Relaxed structures from a DFT study of Al vacancy in Al5Mo (R-3c)

They can include metastable forms and reference structures, such as a clean host or a free molecule. Learned potentials proposed many of the starting structures, and made any amorphous part.

A periodic cell (Al159Mo32), relaxed in r2SCAN:
191
Lattice="9.8071 5.6621 8.7374 -9.8071 5.6621 8.7374 0 -11.3243 8.7374" pbc="T T T"
Mo 0.001 0.002 0
Al -1.604 -0.046 2.181
Al 0.773 1.413 2.187
Al 0.002 -2.833 4.306
Al -2.455 1.412 4.293
Al 2.453 1.415 4.309
Mo 2.446 -1.418 4.37
Al 0.001 -0.003 4.432
Mo -0.002 2.83 4.374
Al -3.231 -0.012 6.536
Al -0.846 1.452 6.548
Al -3.301 2.786 6.533
Al -0.842 -7.033 6.553
Al -0.764 -4.247 6.553
Al -3.293 -2.787 6.557
Al 1.611 -2.786 6.553
Al -0.845 -1.451 6.557
Al 1.682 -0.005 6.556
Al -5.739 1.454 6.552
Al 4.054 1.459 6.553
Al 1.574 2.782 6.593
Al -5.671 4.244 6.552
Al -0.778 4.236 6.565
Al 4.128 4.24 6.561
Al 0.005 -8.495 8.675
Mo -2.452 -7.077 8.736
Al -2.451 -4.238 8.677
Al 2.452 -4.247 8.677
Mo 0 -2.832 8.735
Mo 4.898 -2.835 8.745
Al -4.902 0.001 8.67
Al -0.004 0.025 8.676
Al 4.895 -0.001 8.676
Mo -2.488 1.37 8.655
Mo 2.473 1.403 8.732
Mo 7.357 1.421 8.741
Al -7.348 4.243 8.676
Al -2.451 4.171 8.711
Al 2.43 4.229 8.678
Al 7.355 4.247 8.672
Mo -4.908 5.656 8.74
Mo -0.006 5.652 8.737
Mo 4.901 5.663 8.738
Al 0.002 -5.661 8.801
Al -2.442 -1.396 8.814
Al 2.447 -1.414 8.803
Al -4.894 2.818 8.8
Al 4.907 2.83 8.797
Al -0.124 2.806 8.915
Al -1.607 -8.445 10.92
Al 0.845 -7.122 10.925
Al -1.686 -5.651 10.919
Al 3.216 -5.666 10.925
Al -4.06 -4.194 10.922
Al 0.835 -4.192 10.925
Al 5.745 -4.206 10.925
Al -6.505 -2.868 10.921
Al 3.287 -2.873 10.924
Al -1.616 -2.849 10.922
Al -4.122 -1.393 10.915
Al 0.743 -1.389 10.915
Al 5.665 -1.418 10.926
Al 3.287 0.049 10.924
Al -6.484 0.063 10.913
Al -1.586 0.228 10.905
Al -8.955 1.372 10.922
Al -3.975 1.429 10.908
Al 0.867 1.398 10.925
Al 5.746 1.37 10.921
Al -6.564 2.831 10.921
Al 3.238 2.831 10.921
Al 8.125 2.831 10.921
Al -3.975 4.233 10.934
Al -8.954 4.29 10.92
Al 0.868 4.264 10.917
Al 5.746 4.292 10.921
Al -1.586 5.434 10.937
Al -6.484 5.6 10.93
Al 3.287 5.613 10.919
Al -4.121 7.055 10.927
Al 0.743 7.051 10.928
Al -0.124 2.856 12.927
Al -4.901 -5.66 13.043
Al -0.003 -5.663 13.045
Al 4.9 -5.668 13.045
Al -7.348 -1.407 13.038
Al -2.442 -1.37 13.015
Al 2.441 -1.411 13.039
Al 7.354 -1.416 13.045
Al -4.894 2.844 13.042
Al 4.906 2.832 13.045
Al -2.442 7.058 13.029
Al 2.447 7.076 13.039
Mo 4.899 -8.488 13.109
Mo -7.354 -4.245 13.104
Mo -2.452 -4.248 13.109
Mo 2.447 -4.248 13.107
Mo 7.356 -4.247 13.106
Mo -9.806 -0.002 13.105
Mo -4.908 0.006 13.102
Mo -0.006 0.01 13.105
Mo 4.901 -0.001 13.104
Al -2.451 1.491 13.132
Mo 7.357 4.241 13.101
Mo 2.473 4.259 13.11
Mo 0 8.494 13.107
Al -2.451 -7.073 13.168
Al 2.447 -7.09 13.18
Al -4.892 -2.822 13.167
Al -0.008 -2.823 13.166
Al 4.899 -2.833 13.17
Al -7.348 1.419 13.166
Al 2.43 1.433 13.165
Al 7.355 1.415 13.17
Mo -2.489 4.293 13.188
Al -0.005 5.637 13.166
Al -4.902 5.661 13.173
Al 4.895 5.663 13.167
Al 1.574 2.88 15.25
Al -8.195 -5.618 15.29
Al -3.28 -5.633 15.311
Al 1.604 -5.624 15.295
Al 6.508 -5.621 15.287
Al -5.736 -4.292 15.289
Al -0.845 -4.291 15.292
Al 4.054 -4.295 15.292
Al -8.115 -2.831 15.29
Al -3.209 -2.831 15.29
Al 1.679 -2.831 15.29
Al 6.588 -2.831 15.29
Al -5.736 -1.37 15.29
Al -0.845 -1.371 15.288
Al 4.054 -1.368 15.287
Al -8.195 -0.044 15.289
Al -3.28 -0.029 15.269
Al 1.603 -0.038 15.285
Al 6.508 -0.041 15.293
Al -5.671 1.419 15.29
Al -0.778 1.426 15.277
Al 4.128 1.422 15.281
Al -3.302 2.876 15.309
Al -5.74 4.208 15.29
Al -0.846 4.21 15.294
Al 4.054 4.203 15.289
Al -3.231 5.674 15.306
Al 1.682 5.667 15.287
Al -0.844 7.113 15.286
Al -3.293 8.449 15.286
Al 1.611 8.448 15.289
Al -0.765 9.909 15.289
Al -4.892 -2.841 17.413
Al -0.008 -2.839 17.413
Al 4.899 -2.829 17.409
Al -2.451 1.411 17.412
Al 2.447 1.428 17.399
Al 0.001 5.665 17.41
Al -7.349 -4.255 17.541
Al 2.441 -4.251 17.541
Al 7.354 -4.247 17.535
Mo -7.354 -1.417 17.475
Mo -2.452 -1.414 17.471
Mo 2.447 -1.414 17.472
Al -4.901 -0.002 17.537
Al -0.003 0 17.535
Al 4.9 0.005 17.535
Mo -0.002 2.832 17.468
Mo 4.899 2.826 17.47
Al -2.455 4.25 17.549
Al 2.453 4.247 17.533
Mo 2.446 7.08 17.472
Al 0.003 8.495 17.537
Al -2.442 -4.292 17.565
Al 5.665 -4.244 19.654
Al -6.505 -2.794 19.659
Al -1.616 -2.814 19.658
Al 3.287 -2.789 19.655
Al -4.06 -1.469 19.658
Al 0.835 -1.47 19.655
Al 5.745 -1.456 19.655
Al -1.686 -0.011 19.66
Al 3.216 0.003 19.655
Al 0.845 1.46 19.654
Al -1.607 2.783 19.66
Al 0.773 4.249 19.656
Al -1.604 5.708 19.661
Mo 4.898 -2.827 21.834
Al 0.002 -0.001 21.779
Al -2.451 -1.425 21.902
Al 2.452 -1.415 21.903
Al 0.005 2.833 21.905
Al -0.842 1.371 24.026

A periodic cell (Al159Mo32), relaxed in r2SCAN:
191
Lattice="9.8071 5.6621 8.7374 -9.8071 5.6621 8.7374 0 -11.3243 8.7374" pbc="T T T"
Al -1.604 -0.027 2.2
Al 0.782 1.402 2.176
Al 0 -2.827 4.308
Al 2.457 1.412 4.306
Al -2.452 1.502 4.297
Mo -0.002 -5.663 4.377
Mo -2.452 -1.41 4.371
Al 0.001 0.001 4.431
Mo 0.095 2.775 4.36
Al -3.254 2.851 6.442
Al -3.214 0.037 6.537
Al 1.679 0.009 6.548
Al -0.848 1.485 6.535
Al -0.84 -7.035 6.569
Al 1.604 -5.707 6.563
Al -0.766 -4.242 6.562
Al -3.293 -2.774 6.558
Al 1.609 -2.783 6.555
Al 4.06 -1.458 6.554
Al -0.844 -1.448 6.554
Al -5.737 1.453 6.56
Al 4.065 1.46 6.554
Al 1.611 2.799 6.561
Al 6.516 2.788 6.558
Al 4.138 4.246 6.556
Al -2.452 4.247 8.618
Al 0 -8.496 8.685
Mo 2.451 -7.076 8.741
Al -2.449 -4.245 8.685
Al 2.445 -4.246 8.681
Mo -4.904 -2.833 8.741
Mo 0.004 -2.826 8.738
Mo 4.906 -2.829 8.74
Al -4.898 -0.004 8.67
Al -0.001 0.014 8.664
Al 4.905 0.001 8.678
Mo -2.454 1.417 8.728
Mo 2.457 1.416 8.738
Mo 7.357 1.412 8.74
Al -7.343 4.241 8.664
Al 2.453 4.253 8.67
Al 7.36 4.253 8.681
Mo -9.804 5.656 8.738
Mo 4.906 5.662 8.741
Mo -2.451 -7.078 8.766
Al -0.019 -5.659 8.83
Al -2.454 -1.403 8.796
Al 2.452 -1.412 8.799
Al -4.877 2.833 8.774
Al 4.907 2.833 8.803
Al -0.014 2.853 8.774
Al 3.287 -8.453 10.925
Al 0.844 -7.127 10.933
Al 3.212 -5.663 10.925
Al -4.057 -4.199 10.933
Al 0.826 -4.206 10.937
Al 5.745 -4.202 10.927
Al -6.509 -2.88 10.925
Al -1.605 -2.855 10.913
Al 3.289 -2.878 10.924
Al -4.13 -1.42 10.925
Al 0.768 -1.407 10.917
Al 5.668 -1.417 10.928
Al -6.508 0.042 10.919
Al -1.611 0.049 10.915
Al 3.293 0.046 10.926
Al 8.198 0.047 10.928
Al -8.962 1.372 10.926
Al -4.061 1.374 10.913
Al 0.838 1.382 10.912
Al 5.747 1.373 10.927
Al -6.578 2.83 10.912
Al -1.685 2.835 10.906
Al 3.218 2.836 10.919
Al 8.122 2.837 10.924
Al -8.957 4.285 10.917
Al -4.058 4.288 10.906
Al 0.841 4.289 10.913
Al 5.749 4.296 10.925
Al -6.508 5.617 10.915
Al -1.612 5.617 10.906
Al 3.295 5.627 10.925
Al 0.764 7.074 10.915
Al 5.665 7.079 10.933
Al -1.605 -8.413 10.99
Al -4.031 -7.143 10.989
Al -1.718 -5.677 10.989
Al -4.828 -5.705 13.034
Al -0.075 -5.706 13.034
Al 4.902 -5.664 13.046
Al -7.353 -1.415 13.046
Al -2.451 -1.409 13.044
Al 2.449 -1.418 13.046
Al -4.902 2.833 13.039
Al -0.002 2.831 13.039
Al 4.902 2.833 13.046
Al -2.45 7.076 13.039
Al 2.446 7.075 13.044
Mo -7.35 -4.249 13.108
Mo 2.447 -4.25 13.108
Mo 7.356 -4.245 13.115
Mo -2.45 -4.136 13.097
Al 7.356 -1.415 13.052
Mo -4.907 0.009 13.106
Mo 0.004 0.009 13.104
Mo 4.905 -0.001 13.115
Mo -7.35 4.239 13.104
Mo -2.452 4.247 13.099
Mo 2.446 4.239 13.106
Mo 4.808 8.439 13.097
Mo -4.894 8.492 13.106
Mo -0.009 8.492 13.104
Al 2.453 -7.082 13.171
Al -4.9 -2.828 13.171
Al -0.002 -2.831 13.168
Al 4.901 -2.833 13.176
Al -7.354 1.416 13.171
Al -2.451 1.417 13.164
Al 2.452 1.416 13.171
Al 7.355 1.42 13.176
Al -4.903 5.661 13.164
Al -0.001 5.662 13.164
Al 4.9 5.663 13.171
Al -0.842 -7.075 15.179
Al -3.259 -5.685 15.179
Al -5.645 -7.085 15.272
Al -8.187 -5.623 15.291
Al 1.575 -5.633 15.274
Al 6.514 -5.613 15.3
Al -5.716 -4.312 15.274
Al -0.862 -4.309 15.272
Al 4.049 -4.296 15.296
Al 8.968 -4.294 15.299
Al -8.111 -2.839 15.296
Al -3.229 -2.836 15.298
Al 1.676 -2.838 15.291
Al 6.587 -2.832 15.306
Al -5.746 -1.371 15.293
Al -0.847 -1.381 15.286
Al 4.056 -1.373 15.299
Al -3.296 -0.041 15.291
Al 1.606 -0.046 15.292
Al 6.513 -0.041 15.307
Al -5.673 1.418 15.295
Al -0.768 1.414 15.291
Al 4.141 1.412 15.3
Al -3.294 2.874 15.288
Al 1.608 2.872 15.295
Al -0.842 4.203 15.288
Al 4.06 4.202 15.293
Al -3.219 5.663 15.288
Al 1.684 5.659 15.291
Al -0.84 7.121 15.291
Al 1.62 8.451 15.286
Al -0.762 9.907 15.292
Al -4.91 -2.834 17.408
Al -0.011 -2.839 17.402
Al 4.901 -2.83 17.422
Al -2.453 1.416 17.416
Al 2.455 1.409 17.418
Al 0 5.661 17.416
Mo -4.901 -5.661 17.465
Mo -0.001 -5.665 17.465
Al -2.463 -4.27 17.512
Al 2.443 -4.255 17.534
Al -7.343 -4.25 17.534
Mo -2.454 -1.412 17.475
Mo 2.445 -1.415 17.475
Al -4.906 0.002 17.54
Al -0.003 -0.002 17.537
Mo -0.003 2.832 17.478
Al -2.452 4.247 17.54
Al 2.452 4.243 17.54
Mo 2.45 7.073 17.475
Al 0.003 8.491 17.537
Al 7.367 -4.232 17.568
Al 4.911 -0.018 17.568
Al -1.615 -2.796 19.649
Al -4.135 -4.247 19.65
Al 3.275 -2.794 19.65
Al -4.065 -1.462 19.657
Al 0.835 -1.463 19.654
Al -1.686 -0.002 19.663
Al 3.23 -0.013 19.674
Al 0.848 1.457 19.661
Al -1.607 2.786 19.665
Al 0.767 4.245 19.664
Al 0.004 -0.001 21.783
Al -2.452 -1.416 21.909
Al 2.453 -1.417 21.906
Al 0.004 2.83 21.913
